Relaxed structures from a DFT study of the gas-phase ligand exchange Ni(CH2CHCH2)Cp + SiH2Cl2 → NiCpCl + SiH2ClCH2CHCH2

They can include metastable forms and fragments. Learned potentials proposed many of the starting structures.

The products' complex (8 C, 2 Cl, 12 H, 1 Ni and 1 Si atoms, singlet), relaxed in ωB97X-D3(BJ):
24
pbc="F F F"
Ni 0.057 -0.571 -0.609
C -1.96 -0.68 -0.402
H -2.189 -1.722 -0.166
H -2.372 -0.278 -1.331
C -1.477 0.176 0.573
H -1.483 1.25 0.359
C -1.278 -0.176 2.023
H -1.332 -1.263 2.175
H -2.085 0.297 2.611
C 2.059 -0.031 -1.031
H 2.886 -0.336 -0.391
C 1.52 -0.826 -2.13
H 1.887 -1.808 -2.424
C 0.451 -0.128 -2.7
H -0.181 -0.459 -3.522
C 0.24 1.035 -1.881
H -0.548 1.775 -2.028
C 1.317 1.149 -0.93
H 1.445 1.946 -0.199
Cl 0.468 -2.42 0.463
Si 0.329 0.443 2.743
H 1.547 -0.051 2.081
H 0.37 0.171 4.199
Cl 0.331 2.508 2.518
